Relaxed structures from a DFT study of these cases:
- bulk wurtzite Al0.67Sc0.33N; ordered alloy with zigzag chains of the rarer cation, at -2% biaxial strain in its (0001) plane
- bulk fcc Pt; stress-free
- a shorted capacitor of wurtzite Al0.67Sc0.33N (0001) between Pt(111) electrodes; 8 cation planes thick, ordered alloy with zigzag chains of the rarer cation, at -2% biaxial strain, fcc Pt strained to fit the film, abrupt single-domain model

They can include metastable forms, forms that only their symmetry keeps from distorting, and reference structures, such as a clean host or a free molecule. Many lattices were held, and may come from another functional. Learned potentials proposed many of the starting structures, and made any amorphous part.

The film's bulk crystal (Al2ScN3), relaxed in r2SCAN+rVV10 with the lattice of its (001) plane held:
{"group": "Cmc2_1", "cell": {"a": 9.614, "b": 5.524, "c": 5.069}, "sites": [["Al", "8b", 0.1713, 0.1651, 0.4973], ["N", "4a", 0, 0.3085, 0.5864], ["N", "8b", 0.1817, 0.1505, 0.1271], ["Sc", "4a", 0, 0.3213, 0.0097]]}

A periodic stack of film and electrode (16 Al, 24 N, 20 Pt and 8 Sc atoms), relaxed in r2SCAN+rVV10 with its third lattice vector free:
68
Lattice="5.5237 0 0 -2.7618 4.807 0 1.6712 -0.6787 32.1683" pbc="T T T"
Al 2.735 1.655 0
Al -0.029 3.2 0.001
N 5.347 0.025 1.945
N 2.793 1.756 1.87
N 0.032 3.099 1.87
Sc 1.833 0.024 2.47
Al 4.555 1.649 2.485
Al 1.794 3.207 2.485
N 4.483 1.754 4.37
N 1.721 3.103 4.371
N 1.922 0.025 4.6
Sc 5.412 0.025 5.028
Al 2.732 1.675 5.03
Al -0.03 3.182 5.029
N 2.818 1.773 6.91
N 0.056 3.085 6.91
N 5.354 0.025 7.155
Sc 1.881 0.025 7.532
Al 4.558 1.678 7.585
Al 1.796 3.18 7.585
N 4.471 1.776 9.457
N 1.709 3.081 9.457
N 1.942 0.025 9.676
Sc 5.413 0.025 10.058
Al 2.732 1.675 10.128
Al -0.03 3.181 10.128
N 2.816 1.779 12
N 0.055 3.078 12
N 5.34 0.025 12.2
Sc 1.869 0.025 12.577
Al 4.555 1.672 12.669
Al 1.794 3.186 12.671
N 4.478 1.772 14.549
N 1.718 3.084 14.552
N 1.949 0.024 14.696
Sc 5.44 0.026 15.129
Al 2.729 1.654 15.202
Al -0.034 3.2 15.201
N 2.79 1.742 17.087
N 0.03 3.109 17.086
N 5.34 0.028 17.258
Al 4.547 1.667 17.748
Al 1.79 3.192 17.734
Sc 1.847 0.02 17.828
Pt 4.353 2.53 20.14
Pt 5.739 0.142 20.238
Pt 1.599 2.549 20.161
Pt 2.997 0.14 20.272
Pt 0.211 1.732 22.544
Pt -1.172 4.135 22.545
Pt 2.98 1.742 22.564
Pt 1.597 4.128 22.577
Pt 0.217 3.345 24.828
Pt 2.98 3.34 24.848
Pt 4.359 0.937 24.861
Pt 1.597 0.954 24.859
Pt 5.714 0.135 27.111
Pt 3.004 0.185 27.129
Pt 4.401 2.522 27.104
Pt 1.609 2.563 27.189
Pt -1.158 4.139 29.201
Pt 0.303 1.637 29.519
Pt 3.067 1.843 29.532
Pt 1.475 4.126 29.591
N 0.589 1.164 31.532
N 3.352 2.334 31.534
N 3.712 -0.654 31.672
Sc 7.122 -0.653 31.901
